Relaxed surfaces of SbBi2Sc3O12 (P2/c)

Miller indices refer to the conventional cell with roughly a = 4.9 Å, b = 17.2 Å, c = 5.3 Å, beta = 91.7°. A slab's termination, or an adsorbate's site, needn't be the most stable one. Unless it was free, the lattice is the bulk crystal's, which may come from another functional.

A (13-1) slab (16 Bi, 96 O, 8 Sb and 24 Sc atoms), relaxed in r2SCAN+rVV10:
144
Lattice="7.0403 0 0 -2.649 20.3796 0 0 0 26.6776" pbc="T T F"
O -0.026 8.853 7.536
O 3.823 15.704 7.511
O 3.17 2.099 7.762
O 2.898 8.593 7.809
O -0.32 15.499 7.816
O 5.991 1.894 7.866
O 5.094 6.466 7.882
O 1.869 13.336 7.881
O -1.315 20.209 8.091
O 1.195 5.982 8.427
O 5.017 12.881 8.426
Sc 3.218 6.705 8.506
Bi 1.528 9.881 8.548
Sc -0.015 13.6 8.479
Sc 6.454 0.05 8.572
O 0.07 11.367 8.646
Bi -1.716 16.763 8.556
O 3.832 18.236 8.628
O 1.664 19.803 8.61
Sb 4.702 3.053 8.671
O 3.361 4.486 8.759
Bi -0.403 7.283 8.847
Bi 3.413 14.164 8.837
Sb 2.795 0.621 9.002
Sc 1.318 3.964 9.042
Sc 5.137 10.836 9.034
Sc 1.871 17.766 9.133
O 6.22 4.062 9.435
O 3.085 10.969 9.406
O -0.18 17.813 9.492
O 5.227 8.845 9.664
O 2.007 15.738 9.663
O 1.374 2.006 9.791
O 0.995 8.54 10.045
O 4.182 1.799 10.092
O 4.797 15.435 10.058
O 0.103 13.701 10.528
O 3.325 6.843 10.552
O 6.568 0.068 10.653
O 6.161 6.586 10.835
O 2.935 13.457 10.817
O -0.321 20.298 10.867
O 1.361 4.557 10.973
O 5.186 11.391 10.98
O 2.002 18.283 11.089
Sc 6.373 4.606 11.496
Sc 3.15 11.488 11.485
Bi 1.562 14.968 11.535
Sc -0.117 18.332 11.547
Sb 0.949 1.279 11.579
Bi 4.793 8.11 11.556
O 1.149 10.975 11.59
O 4.374 4.122 11.652
O -2.161 17.884 11.683
O 6.526 2.512 11.933
O 3.252 9.413 11.92
O 0.024 16.269 11.911
Bi -0.338 12.294 12.034
Sc 4.464 2.046 12.111
Bi 2.876 5.438 12.052
Sc 1.255 8.879 12.061
Sc -1.968 15.758 12.076
Sb 3.45 19.131 12.089
O 2.396 2.12 12.553
O -0.743 9.009 12.582
O 3.077 15.831 12.578
O 1.427 6.888 12.735
O -1.786 13.752 12.722
O 4.679 0.067 12.797
O -2.202 20.319 13.012
O 4.276 6.709 13.079
O 1.059 13.567 13.059
O -0.479 4.883 13.618
O 3.345 11.74 13.599
O 0.134 18.51 13.666
O -0.846 11.562 13.943
O 2.942 18.383 13.88
O 2.367 4.697 13.956
O 4.544 2.619 14.099
O 1.324 9.44 14.096
O -1.815 16.33 14.124
Sc 2.549 2.692 14.601
Bi 0.919 6.156 14.643
Sc -0.675 9.571 14.616
Bi 4.745 13.012 14.626
Sc 3.157 16.404 14.567
Sb 1.522 19.698 14.588
O 1.095 15.938 14.744
O 0.557 2.181 14.766
O 4.369 9.037 14.757
O 2.742 0.566 14.995
O 3.247 14.328 15.025
Sc 0.698 0.118 15.131
Bi 6.059 3.481 15.143
O -0.568 7.475 15.088
Bi 2.828 10.34 15.122
Sb -0.368 17.171 15.099
Sc 4.471 6.962 15.193
Sc 1.248 13.844 15.182
O 5.619 0.166 15.588
O 2.435 7.058 15.697
O -0.78 13.893 15.705
O 1.46 11.864 15.843
O -1.748 18.531 15.811
O 4.686 4.993 15.861
O 1.053 18.382 16.024
O 0.478 4.749 16.149
O 4.296 11.607 16.125
O 2.824 3.015 16.62
O -0.414 9.91 16.632
O 3.439 16.651 16.586
O -0.793 16.444 16.886
O 5.615 2.712 17.015
O 2.394 9.605 17.014
O 0.761 0.637 17.185
O 1.401 14.388 17.243
O 4.536 7.481 17.271
Sc 5.75 0.683 17.544
Sc 2.484 7.614 17.644
Sc -0.737 14.486 17.636
Sb -2.214 17.829 17.676
Bi 4.208 4.286 17.841
Bi 0.984 11.166 17.831
O 4.26 13.964 17.919
O 0.511 7.083 18.031
Sb 2.919 15.396 18.006
O 3.789 0.214 18.05
Bi 2.296 1.687 18.122
Bi -0.948 8.569 18.129
Sc 1.167 18.4 18.106
O 3.308 19.027 18.068
Sc 0.596 4.85 18.199
Sc 4.403 11.745 18.171
O 2.604 5.569 18.252
O -0.614 12.468 18.25
O -0.753 18.621 18.586
O 5.752 5.114 18.797
O 2.527 11.984 18.796
O 1.63 16.556 18.811
O 0.9 2.95 18.861
O 4.723 9.857 18.869
O 4.451 16.351 18.916
O 0.607 9.597 19.141
O 3.798 2.746 19.167

A (131) slab (16 Bi, 96 O, 8 Sb and 24 Sc atoms), relaxed in r2SCAN+rVV10:
144
Lattice="7.2645 0 0 2.788 20.2029 0 0 0 28.1855" pbc="T T F"
O 6.606 15.875 8.226
O 2.035 14.515 8.384
O 3.067 1.264 8.492
O 4.498 7.442 8.564
O 7.543 8.407 8.628
O 4.286 10.772 8.593
O 4.609 12.09 8.816
O 8.254 18.786 8.948
O 2.155 5.642 8.972
O 1.752 11.847 9.128
Sc 8.553 16.178 9.098
O 3.19 17.153 9.22
Bi 2.998 19.338 9.177
Sc 5.642 8.96 9.273
Bi 6.956 12.8 9.276
O 5.324 18.69 9.286
O 5.992 5.276 9.388
Sb 3.955 5.922 9.524
Bi 5.261 16.65 9.55
Sc 2.411 2.546 9.639
Sc 3.104 13.501 9.643
Sc 6.767 20.035 9.596
O 4.015 3.852 9.687
Sc 7.801 6.605 9.785
Bi 1.461 9.871 9.784
O 3.801 10.057 9.829
O 6.772 10.655 9.765
Sb 5.885 3.408 10.096
O 5.616 1.528 10.238
O 4.785 14.697 10.219
O 0.55 3.383 10.27
O 7.157 16.615 10.548
O 1.867 7.996 10.584
O 6.177 7.819 10.839
O 9.126 14.701 10.786
O 2.696 1.153 11.025
O 6.875 13.011 11.346
O 2.856 19.585 11.286
O 3.765 6.14 11.397
O 3.914 12.687 11.582
O 0.817 5.789 11.735
O 7.3 19.49 11.653
O 1.754 10.627 11.784
O 4.966 17.292 11.778
O 5.862 3.895 11.97
Sc 5.994 0.582 12.239
Sc 5.374 14.189 12.192
Bi 7.005 17.577 12.329
O 2.506 3.499 12.384
O 5.81 10.307 12.385
Sb 0.582 4.008 12.452
Sc 2.169 7.362 12.492
O 3.747 8.733 12.533
Bi 3.775 10.878 12.451
O 9.081 17.059 12.518
O 0.445 1.988 12.697
Sc 3.445 18.301 12.734
Bi 5.776 8.168 12.828
Sc 7.408 11.639 12.787
Bi 8.965 14.916 12.793
Sb 2.389 1.452 12.886
Sc 4.157 4.815 12.948
O 6.909 15.451 13.02
O 4.362 1.598 13.348
O 7.813 8.351 13.27
O 3.794 15.029 13.318
O 4.839 19.838 13.428
O 5.526 6.262 13.532
O 8.84 12.979 13.505
O 5.889 12.795 13.734
O 2.693 5.918 13.848
O 9.239 19.591 13.87
O 7.515 4.269 14.316
O 6.796 17.941 14.337
O 3.6 11.064 14.452
O 7.914 10.881 14.68
O 3.964 17.597 14.654
O 2.34 2.059 14.838
O 4.651 4.021 14.758
O 5.695 8.83 14.868
O 8.941 15.508 14.916
O 2.58 8.408 15.165
Sc 5.333 19.045 15.238
Sb 4.312 2.204 15.299
Bi 7.789 8.943 15.393
Sc 2.082 12.221 15.399
Bi 3.714 15.691 15.358
O 6.256 1.668 15.488
Sc 6.045 5.558 15.451
O 7.673 6.801 15.668
Bi 5.715 12.982 15.735
O 5.743 15.126 15.652
Sc 7.32 16.498 15.694
Sb 8.907 19.851 15.733
O 4.195 0.158 15.802
O 3.68 13.552 15.801
Sc 0.707 3.075 15.946
Bi 2.485 6.282 15.856
Sc 4.116 9.67 15.994
O 3.628 19.965 16.215
O 4.524 6.568 16.407
O 7.736 13.233 16.401
O 2.189 4.369 16.532
O 8.673 18.071 16.45
O 5.575 11.173 16.604
O 2.615 10.848 16.84
O 5.725 17.72 16.788
O 6.634 4.275 16.9
O 4.006 2.504 17.161
O 3.312 16.04 17.347
O 7.628 9.158 17.4
O 2.333 7.245 17.637
O 7.622 15.864 17.602
O 6.151 0.274 17.916
O 1.086 2.129 17.947
O 4.705 9.163 17.966
Sb 0.817 0.248 18.089
O 2.718 13.204 18.421
O 5.689 13.802 18.356
Bi 8.029 13.988 18.401
Sc 8.953 17.254 18.401
Sc 4.29 1.111 18.546
Sc 6.385 10.359 18.543
O 5.474 20.008 18.498
Sc 2.723 3.825 18.589
Bi 4.229 7.209 18.636
Sb 5.535 17.937 18.662
O 3.498 18.583 18.797
O 4.166 5.169 18.9
Bi 2.534 11.059 18.909
Sc 3.847 14.899 18.913
Bi 6.492 4.522 19.008
O 6.299 6.706 18.966
Sc 8.201 7.681 19.088
O 7.738 12.012 19.057
O 1.235 5.073 19.237
O 7.334 18.218 19.214
O 4.88 11.77 19.37
O 5.203 13.087 19.593
O 9.211 15.452 19.558
O 4.992 16.417 19.622
O 3.634 2.393 19.694
O 7.454 9.344 19.801
O 2.883 7.985 19.96

A (010) slab (4 Bi, 24 O, 2 Sb and 6 Sc atoms), relaxed in r2SCAN+rVV10:
36
Lattice="4.8518 0 0 -0.1652 5.2537 0 0 0 30.9596" pbc="T T F"
O 3.541 2.848 7.471
O 1.063 5.033 7.471
Sc 2.385 1.313 8.071
Bi -0.124 3.94 8.686
O 3.682 0.348 9.22
O 1.087 2.279 9.22
O 3.649 3.004 10.395
O 0.955 4.876 10.395
Bi -0.041 1.313 10.83
Sc 2.302 3.94 11.742
O 3.498 0.433 12.106
O 1.271 2.194 12.106
O 3.491 3.091 13.321
O 1.113 4.789 13.321
Sc 2.385 1.313 13.656
Sb -0.124 3.94 14.549
O 3.781 0.337 14.913
O 0.988 2.29 14.913
O 3.698 2.964 16.047
O 0.905 4.917 16.047
Sb -0.041 1.313 16.411
Sc 2.302 3.94 17.303
O 3.573 0.465 17.639
O 1.196 2.162 17.639
O 3.415 3.06 18.854
O 1.189 4.82 18.854
Sc 2.385 1.313 19.217
Bi -0.124 3.94 20.13
O 3.732 0.377 20.565
O 1.037 2.249 20.565
O 3.6 2.975 21.74
O 1.004 4.906 21.74
Bi -0.041 1.313 22.274
Sc 2.302 3.94 22.889
O 3.623 0.221 23.489
O 1.146 2.406 23.489

A (130) slab (12 Bi, 72 O, 6 Sb and 18 Sc atoms), relaxed in r2SCAN+rVV10:
108
Lattice="5.2563 0 0 0.4576 22.561 0 0 0 25.0082" pbc="T T F"
O 0.548 2.173 7.489
O 0.887 17.102 7.524
O 2.908 20.801 7.557
O 2.584 5.83 7.694
O 0.726 9.621 7.747
O 2.895 13.235 7.674
O 5.483 21.816 8.087
O 3.269 3.041 8.176
O 5.453 14.202 8.18
O 3.594 17.964 8.163
Sc 4.455 19.928 8.151
Bi 4.236 1.113 8.269
Sc 4.153 5.011 8.288
O 5.138 6.928 8.276
O 3.455 10.405 8.326
Sc 4.424 12.343 8.277
Bi 4.589 16.035 8.317
Sb 4.471 8.687 8.534
O 2.411 0.679 9.132
O 2.783 15.648 9.227
O 0.974 19.457 9.223
Sc 1.982 21.295 9.179
Bi 1.543 2.679 9.335
O 0.687 4.494 9.279
Sc 1.7 6.319 9.321
O 2.701 8.225 9.265
O 0.991 11.81 9.339
Sc 1.933 13.685 9.294
Sb 1.784 10.074 9.431
Bi 1.885 17.66 9.369
O 3.663 20.364 9.993
O 5.093 1.613 10.079
O 3.637 12.801 10.097
O 5.455 16.567 10.113
O 3.427 5.424 10.169
O 5.393 9.094 10.193
O 2.428 2.766 11.177
O 2.635 10.178 11.179
O 2.779 17.764 11.208
O 1.006 21.56 11.162
O 0.677 6.494 11.312
O 0.922 13.973 11.28
Bi 4.542 20.547 11.831
Sc 4.124 1.846 11.949
Sb 4.256 5.572 11.924
O 5.009 3.787 12.024
Sc 4.347 9.231 12.036
Bi 4.452 12.975 11.954
Sc 4.473 16.801 11.962
O 5.39 18.695 12.01
O 3.642 22.531 11.989
O 3.319 7.391 12.104
O 5.257 11.106 12.11
O 3.537 14.938 12.083
O 0.609 1.403 12.898
O 2.547 5.118 12.905
O 2.787 20.132 12.925
Sc 1.52 3.277 12.972
O 0.858 8.721 12.985
O 2.682 12.538 13.019
O 0.934 16.375 12.998
Sc 1.851 18.269 13.046
Sb 1.61 6.937 13.085
Sc 1.742 10.663 13.06
Bi 1.872 22.094 13.054
Bi 1.782 14.523 13.177
O 5.189 6.015 13.696
O 5.402 21.096 13.728
O 3.231 2.33 13.829
O 3.438 9.742 13.831
O 5.318 13.509 13.846
O 3.545 17.306 13.8
O 0.473 3.415 14.815
O 2.439 7.084 14.839
O 0.773 10.896 14.929
O 0.869 18.503 14.895
O 2.687 22.268 14.911
O 2.661 14.705 15.015
Sb 4.082 2.434 15.577
Bi 4.439 17.409 15.639
O 4.875 0.698 15.669
O 3.166 4.283 15.743
Sc 4.167 6.189 15.687
O 5.18 8.014 15.729
Bi 4.323 9.829 15.673
Sc 4.391 21.384 15.715
Sc 4.342 13.775 15.829
O 5.35 15.612 15.785
O 3.541 19.421 15.781
O 3.456 11.829 15.876
Sb 1.395 3.822 16.474
Sc 1.442 0.166 16.732
O 2.411 2.103 16.682
O 0.729 5.58 16.732
Sc 1.713 7.497 16.72
Bi 1.63 11.396 16.739
Bi 1.735 19.034 16.691
O 2.597 9.467 16.832
O 2.73 17.106 16.845
O 0.871 20.868 16.828
O 0.841 13.253 16.921
Sc 1.869 15.142 16.857
O 5.14 2.887 17.261
O 3.283 6.679 17.314
O 3.429 21.834 17.335
O 5.319 10.335 17.519
O 3.416 14.268 17.452
O 5.437 17.968 17.484

A (13-1) slab (24 Bi, 144 O, 12 Sb and 36 Sc atoms), relaxed in r2SCAN+rVV10 with the first 72 atoms held:
216
Lattice="7.0403 0 0 -2.649 20.3796 0 0 0 32.8046" pbc="T T F"
O -0.461 4.894 13.577
O 3.347 11.767 13.629
O 0.121 18.512 13.697
O 2.367 4.675 13.925
O 2.946 18.383 13.902
O 4.564 2.597 14.048
O -0.861 11.549 13.974
O 1.335 9.438 14.112
O -1.831 16.333 14.182
Sc 2.568 2.667 14.557
Bi 0.953 6.172 14.625
Sc -0.662 9.557 14.618
Sb 1.533 19.717 14.599
O 0.571 2.178 14.713
O 4.38 9.049 14.729
Bi 4.763 13.038 14.671
Sc 3.148 16.41 14.656
O 1.087 15.95 14.791
O 2.724 0.57 14.95
O -0.57 7.471 15.012
O 3.239 14.342 15.028
Sc 0.662 0.11 15.085
Bi 6.088 3.483 15.07
Sc 4.473 6.963 15.123
Bi 2.858 10.348 15.116
Sb -0.372 17.183 15.142
Sc 1.243 13.853 15.184
O 5.641 0.187 15.559
O 2.475 7.082 15.629
O -0.753 13.923 15.693
O 4.672 4.971 15.767
O 1.444 11.845 15.816
O -1.784 18.517 15.84
O 1.04 18.388 16.045
O 0.463 4.754 16.112
O 4.272 11.626 16.164
O 2.769 2.965 16.641
O -0.463 9.837 16.693
O 3.351 16.582 16.76
O 5.596 2.745 16.989
O 2.368 9.62 17.038
O -0.865 16.453 16.965
O 0.753 0.667 17.112
O 4.565 7.508 17.175
O 1.399 14.404 17.245
Sc 5.797 0.737 17.62
Bi 4.182 4.243 17.689
Sc 2.568 7.628 17.681
Bi 0.953 11.108 17.734
Sc -0.662 14.481 17.719
Sb -2.277 17.787 17.662
O 3.801 0.248 17.777
O 0.57 7.119 17.792
O 4.317 14.02 17.854
O 3.304 19.02 18.014
Bi 2.277 1.553 18.134
O 2.66 5.541 18.076
O -0.571 12.413 18.091
Sc 1.243 18.56 18.149
Sc 0.662 5.033 18.187
Bi -0.953 8.418 18.179
Sc 4.473 11.924 18.248
Sb 2.858 15.253 18.206
O -0.818 18.637 18.623
O 5.705 5.153 18.693
O 0.861 3.041 18.831
O 2.477 11.994 18.756
O 4.674 9.916 18.879
O 1.446 16.588 18.903
O 4.27 16.458 19.108
O 3.693 2.824 19.175
O 0.461 9.696 19.228
O -0.004 8.86 7.526
O 3.814 15.702 7.547
O 3.154 2.09 7.737
O 5.978 1.875 7.837
O 2.911 8.612 7.816
O -0.322 15.508 7.848
O 5.101 6.482 7.863
O 1.87 13.339 7.911
O -1.328 20.19 8.077
O 1.201 5.984 8.407
Sc 3.225 6.712 8.485
O 5.019 12.894 8.454
Sc -0.012 13.609 8.515
Sc 6.441 0.036 8.564
Sb 4.698 3.046 8.637
Bi 1.535 9.895 8.556
Bi -1.726 16.762 8.589
O 3.819 18.231 8.649
O 1.651 19.786 8.597
O 3.363 4.483 8.724
O 0.069 11.373 8.662
Bi -0.392 7.291 8.83
Bi 3.41 14.164 8.875
Sb 2.784 0.609 8.977
Sc 1.319 3.96 9.009
Sc 5.134 10.854 9.053
Sc 1.854 17.753 9.141
O 6.219 4.053 9.399
O 3.083 10.986 9.429
O -0.191 17.813 9.521
O 5.238 8.858 9.654
O 1.996 15.734 9.696
O 1.365 1.996 9.762
O 0.998 8.55 10.047
O 4.177 1.79 10.056
O 4.787 15.438 10.097
O 3.334 6.843 10.526
O 6.554 0.057 10.645
O 0.107 13.703 10.563
O 6.167 6.589 10.812
O 1.36 4.55 10.938
O 2.937 13.469 10.858
O -0.326 20.294 10.85
O 5.185 11.398 11.001
O 1.991 18.269 11.097
Sc 6.372 4.607 11.463
Bi 4.8 8.116 11.537
Sc 3.152 11.498 11.515
Sb 0.946 1.272 11.552
O 4.374 4.112 11.619
O 1.152 10.984 11.618
Bi 1.559 14.981 11.576
Sc -0.122 18.335 11.575
O -2.167 17.877 11.701
O 6.527 2.509 11.906
O 3.258 9.416 11.925
Bi 2.876 5.429 12.019
O 0.01 16.271 11.95
Sc 4.469 2.026 12.064
Sc 1.261 8.883 12.06
Bi -0.344 12.294 12.067
Sc -1.985 15.761 12.121
Sb 3.438 19.119 12.091
O 2.399 2.117 12.52
O -0.739 9.019 12.576
O 3.061 15.85 12.642
O 1.441 6.885 12.703
O -1.786 13.755 12.75
O 4.669 0.051 12.781
O 4.286 6.7 13.036
O -2.203 20.315 12.988
O 1.056 13.57 13.087
O 5.984 1.021 19.718
O 2.754 7.891 19.768
O -0.446 14.655 19.817
O 2.371 14.539 20.024
O 1.786 0.835 20.055
O 5.599 7.705 20.102
O 0.739 5.571 20.228
O 1.33 19.12 20.163
O 4.641 12.474 20.285
Bi 0.344 2.296 20.737
Sc 5.78 5.707 20.744
Sc 2.571 12.565 20.74
Sb 0.953 15.851 20.713
Sc -0.664 19.209 20.684
Bi 4.164 9.162 20.785
O 3.782 5.175 20.88
O 0.514 12.082 20.898
O 4.381 18.699 20.854
O -0.482 17.093 21.104
O 5.888 3.606 21.186
O 2.666 10.479 21.185
Sc 4.514 16.635 21.23
Bi 2.832 19.989 21.229
Sc 3.888 3.092 21.29
Bi 2.24 6.474 21.268
Sc 0.668 9.983 21.341
Sb -0.946 13.319 21.253
O 2.4 16.701 21.707
O 1.855 3.193 21.803
O 4.103 1.121 21.947
O 5.68 10.041 21.867
O 0.873 8.001 21.993
O 4.718 14.676 21.955
O -0.107 0.888 22.242
O 0.486 14.533 22.159
O 3.706 7.748 22.278
O 2.863 12.801 22.748
O -0.396 19.532 22.708
O 6.043 6.041 22.758
O -1.365 12.595 23.042
O 2.396 19.236 23.109
O 1.802 5.733 23.151
O 4.582 17.158 23.284
O 3.957 3.604 23.376
O 0.821 10.537 23.405
Sc 2.537 17.217 23.664
Sc 1.906 3.736 23.752
Sc -1.319 10.63 23.796
Sb 4.256 13.981 23.828
Bi 3.63 0.427 23.929
Bi 0.392 7.299 23.975
O -0.069 3.217 24.143
O 3.677 10.108 24.081
Bi 5.505 4.696 24.249
Sb 2.343 11.545 24.168
Sc 0.599 14.555 24.24
O 2.741 15.184 24.208
O 0.573 16.739 24.156
Bi -0.923 18.208 24.215
Sc 0.012 0.982 24.29
Sc 3.815 7.879 24.32
O 2.021 1.697 24.351
O 5.839 8.606 24.398
O -1.321 14.78 24.728
O 5.17 1.252 24.894
O 1.939 8.109 24.941
O 4.129 5.979 24.988
O 1.062 12.716 24.968
O -2.327 19.462 24.957
O 3.886 12.5 25.068
O 0.004 5.731 25.278
O 0.577 19.268 25.258
